Relaxed surfaces of Ba3Ge2Na4N6 (C2/m)

Miller indices refer to the conventional cell with roughly a = 6.6 Å, b = 10.6 Å, c = 6.8 Å, beta = 90.5°. A slab's termination, or an adsorbate's site, needn't be the most stable one. Unless it was free, the lattice is the bulk crystal's, which may come from another functional.

A (001) slab (6 Ba, 4 Ge, 12 N and 8 Na atoms), relaxed in r2SCAN:
30
Lattice="6.301 0 0 -2.6896 5.6981 0 0 0 29.6402" pbc="T T F"
Ba 0.368 3.912 7.969
N 2.594 4.739 9.047
Na 3.804 1.117 9.129
Ge 0.206 0.367 9.297
N -0.756 5.627 9.549
N -0.374 2.056 9.578
Na 4.514 3.672 10.391
Ba 1.618 3.439 11.255
Na 5.088 1.451 12.112
Na -0.859 5.66 12.194
N 3.954 3.558 12.722
N 1.31 5.186 13.062
Ge 3.019 4.832 13.731
N 0.334 0.833 14.001
Ba -0.135 3.682 14.774
Ba 3.468 1.577 14.866
N 2.999 4.426 15.639
Ge 0.313 0.426 15.909
N 2.023 0.072 16.578
N -0.621 1.701 16.919
Na 1.503 5.297 17.446
Na -1.755 3.808 17.528
Ba 1.715 1.82 18.386
Na 5.119 1.587 19.249
N 3.707 3.203 20.063
N 1.399 5.33 20.091
Ge 3.127 4.891 20.344
Na -0.471 4.142 20.512
N 0.739 0.52 20.593
Ba 2.965 1.346 21.671

A (001) slab (6 Ba, 4 Ge, 12 N and 8 Na atoms), relaxed in r2SCAN with the first 11 atoms held:
30
Lattice="6.301 0 0 -2.6896 5.6981 0 0 0 28.7318" pbc="T T F"
N 2.053 0.349 12.405
N -0.561 2.005 12.405
Na 4.274 0.066 13.003
Na -1.765 3.893 13.003
Ba 1.736 2.739 13.912
Na 5.237 1.585 14.82
Na -0.802 5.413 14.82
N 4.033 3.473 15.418
N 1.419 5.129 15.418
Ge 3.043 4.801 16.255
N 0.484 0.764 16.555
Na 5.295 1.831 7.786
Na -0.605 5.57 7.786
N 4.32 3.779 8.66
N 1.574 5.519 8.66
Ge 3.211 5.067 9.36
N 0.629 0.992 9.681
Ba 3.433 1.778 10.348
Ba 0.143 3.863 10.348
N 2.983 4.706 11.318
Ge 0.417 0.659 11.588
Ba 3.406 1.583 17.424
Ba -0.023 3.756 17.424
N 2.852 4.5 18.184
Ge 0.266 0.42 18.439
N 1.867 0.104 19.369
N -0.703 1.733 19.369
Na 4.38 3.661 20.026
Na 1.442 5.524 20.026
Ba 0.976 1.54 21.216

A (100) slab (24 Ba, 16 Ge, 48 N and 32 Na atoms), relaxed in r2SCAN with the first 54 atoms held:
120
Lattice="6.925 0 0 0 21.2884 0 0 0 29.2827" pbc="T T F"
Ge 1.086 0 12.114
Ge 1.086 10.644 12.114
Na 4.336 1.747 12.204
Na 4.336 8.897 12.204
Na 4.336 12.391 12.204
Na 4.336 19.541 12.204
N 6.065 0 12.403
N 6.065 10.644 12.403
N 1.9 1.547 12.737
N 1.9 9.097 12.737
N 1.9 12.191 12.737
N 1.9 19.741 12.737
N 4.898 3.775 13.175
N 4.898 6.869 13.175
N 4.898 14.419 13.175
N 4.898 17.514 13.175
N 0.733 5.322 13.509
N 0.733 15.966 13.509
Na 2.462 3.575 13.708
Na 2.462 7.069 13.708
Na 2.462 14.219 13.708
Na 2.462 17.714 13.708
Ge 5.712 5.322 13.798
Ge 5.712 15.966 13.798
Ba 3.336 0 14.641
Ba 6.798 2.092 14.641
Ba 6.798 8.553 14.641
Ba 3.336 10.644 14.641
Ba 6.798 12.736 14.641
Ba 6.798 19.197 14.641
Ge 0.959 5.322 15.485
Ge 0.959 15.966 15.485
Na 4.21 3.575 15.574
Na 4.21 7.069 15.574
Na 4.21 14.219 15.574
Na 4.21 17.714 15.574
N 5.938 5.322 15.774
N 5.938 15.966 15.774
N 1.773 3.775 16.107
N 1.773 6.869 16.107
N 1.773 14.419 16.107
N 1.773 17.514 16.107
N 4.772 1.547 16.546
N 4.772 9.097 16.546
N 4.772 12.191 16.546
N 4.772 19.741 16.546
N 0.607 0 16.879
N 0.607 10.644 16.879
Na 2.335 1.747 17.079
Na 2.335 8.897 17.079
Na 2.335 12.391 17.079
Na 2.335 19.541 17.079
Ge 5.586 0 17.169
Ge 5.586 10.644 17.169
Ba 6.501 0 7.941
Ba 0.144 8.64 8.171
Ba 0.144 12.648 8.171
Na 4.632 3.58 8.59
Na 4.632 17.708 8.59
Na 4.221 7.049 8.715
Na 4.221 14.239 8.715
Ge 1.085 5.409 9.041
Ge 1.085 15.879 9.041
N 1.852 7.07 9.143
N 1.852 14.218 9.143
N 2.149 3.987 9.365
N 6.184 5.447 9.357
N 6.184 15.841 9.357
N 2.149 17.302 9.365
N 5.128 1.537 9.708
N 5.128 19.752 9.708
Na 2.695 1.61 9.762
N 5.143 9.011 9.829
N 5.143 12.278 9.829
Na 2.695 19.679 9.762
Na 2.74 9.107 10.079
N 0.829 10.644 10.078
Na 2.74 12.181 10.079
N 0.804 0 10.171
Ge 5.809 10.644 10.423
Ge 5.745 0 10.554
Ba 0.149 3.047 11.058
Ba 0.149 18.242 11.058
Ba 3.854 5.219 11.196
Ba 3.854 16.069 11.196
Ba 0.078 7.375 11.432
Ba 0.078 13.914 11.432
Ba 6.594 3.27 17.85
Ba 6.594 18.019 17.85
Ba 2.818 5.425 18.087
Ba 2.818 15.863 18.087
Ba 6.522 7.597 18.225
Ba 6.522 13.691 18.225
Ge 0.927 10.644 18.729
Ge 0.862 0 18.86
N 5.868 10.644 19.112
N 5.843 0 19.205
Na 3.932 1.537 19.203
Na 3.932 19.751 19.203
N 1.529 1.633 19.454
Na 3.977 9.035 19.52
Na 3.977 12.254 19.52
N 1.529 19.655 19.454
N 1.544 9.107 19.575
N 1.544 12.181 19.575
N 0.488 5.197 19.926
N 4.523 6.658 19.917
N 4.523 14.631 19.917
N 0.488 16.091 19.926
N 4.82 3.574 20.14
N 4.82 17.714 20.14
Ge 5.586 5.235 20.242
Ge 5.586 16.053 20.242
Na 2.451 3.595 20.568
Na 2.451 17.694 20.568
Na 2.04 7.064 20.692
Na 2.04 14.225 20.692
Ba 6.528 2.004 21.112
Ba 6.528 19.284 21.112
Ba 0.17 10.644 21.342

A (11-1) slab (9 Ba, 6 Ge, 18 N and 12 Na atoms), relaxed in r2SCAN:
45
Lattice="6.301 0 0 -2.8289 8.8261 0 0 0 27.7998" pbc="T T F"
Na 4.325 1.63 7.737
Ba -0.879 7.985 7.681
Na -1.233 4.409 8.119
N 5.861 0.043 8.242
N 2.193 1.66 8.635
N 4.082 6.105 9.102
Ge 0.485 1.339 9.31
Ba 1.875 4.376 9.371
Ge 3.006 7.546 9.612
N -0.515 2.857 9.66
N 1.422 7.044 10.365
N 0.569 0.039 10.808
Ba 3.663 1.008 10.756
Na -0.765 6.848 10.876
Na 4.618 4.432 10.973
Na 1.572 5.542 12.331
Na 2.538 7.913 12.463
Ba 0.083 2.4 12.556
N 3.01 3.568 12.611
N -0.631 5.292 12.997
N 4.196 0.764 13.555
Ge 4.031 4.836 13.751
Ba -0.954 7.95 13.9
Ge 3.192 2.237 14.048
N 3.026 6.31 14.245
N 1.553 1.782 14.803
N 4.213 3.505 15.189
Ba 0.839 4.674 15.244
Na 1.856 7.987 15.336
Na 5.651 1.531 15.469
Na 2.605 2.641 16.826
Na 1.687 0.226 16.924
Ba 3.56 6.066 17.044
N 0.353 7.035 16.992
N 5.8 0.03 17.435
N 1.437 4.216 18.139
Ge 1.388 8.353 18.188
Ba 5.348 2.698 18.429
Ge 0.437 5.735 18.49
N 3.141 0.969 18.698
N -1.272 5.413 19.165
N 1.362 7.031 19.557
Na 2.154 2.665 19.68
Na 2.898 5.443 20.063
Ba -1.028 7.915 20.119

A (10-1) slab (15 Ba, 10 Ge, 30 N and 20 Na atoms), relaxed in r2SCAN:
75
Lattice="9.4845 0 0 0 10.6442 0 0 0 27.7501" pbc="T T F"
Ba 2.348 5.322 8.194
N 0.146 3.79 8.736
N 0.146 6.854 8.736
Na 0.927 1.679 8.846
Na 3.809 1.709 8.847
Na 3.809 8.935 8.847
Na 0.927 8.966 8.846
N 5.449 0 8.862
Ba 7.044 1.969 8.877
Ba 7.044 8.675 8.877
Ge 8.758 5.322 8.981
N 4.719 3.756 9.231
N 4.719 6.889 9.231
Ge 5.539 5.322 9.331
N 9.226 0 9.965
N 7.266 5.322 10.128
N 2.287 1.579 10.954
N 2.287 9.066 10.954
Ge 1.336 0 11.146
Na 3.292 3.662 11.215
Na 3.292 6.983 11.215
Ba 4.736 0 11.272
Ba 0.035 3.131 11.465
Na 5.947 3.46 11.467
Na 5.947 7.184 11.467
Ba 0.035 7.513 11.465
Ge 8.106 0 11.559
N 7.155 1.576 11.729
N 7.155 9.068 11.729
N 2.067 5.322 12.494
N 0.227 0 12.754
N 4.677 3.768 13.498
N 4.677 6.877 13.498
Ge 3.661 5.322 13.655
Na 5.753 1.691 13.792
Na 5.753 8.953 13.792
Ba 2.307 2.055 13.875
Ba 7.049 5.322 13.875
Ba 2.307 8.589 13.875
Na 8.344 1.691 13.959
Na 8.344 8.953 13.959
Ge 0.952 5.322 14.095
N 9.421 3.768 14.252
N 9.421 6.877 14.252
N 4.386 0 14.996
N 2.546 5.322 15.256
N 6.943 1.576 16.021
N 6.943 9.068 16.021
Ge 5.992 0 16.191
Ba 4.578 3.131 16.285
Na 8.151 3.46 16.283
Na 8.151 7.184 16.283
Ba 4.578 7.513 16.285
Ba 9.362 0 16.478
Na 1.322 3.662 16.535
Na 1.322 6.983 16.535
Ge 3.277 0 16.605
N 2.327 1.579 16.796
N 2.327 9.066 16.796
N 6.832 5.322 17.622
N 4.872 0 17.785
Ge 8.558 5.322 18.42
N 9.379 3.756 18.519
N 9.379 6.889 18.519
Ge 5.34 5.322 18.77
N 8.649 0 18.888
Na 0.804 1.709 18.903
Na 3.686 1.679 18.904
Ba 7.054 1.969 18.873
Ba 7.054 8.675 18.873
Na 0.804 8.935 18.903
Na 3.686 8.966 18.904
N 4.468 3.79 19.014
N 4.468 6.854 19.014
Ba 2.265 5.322 19.556
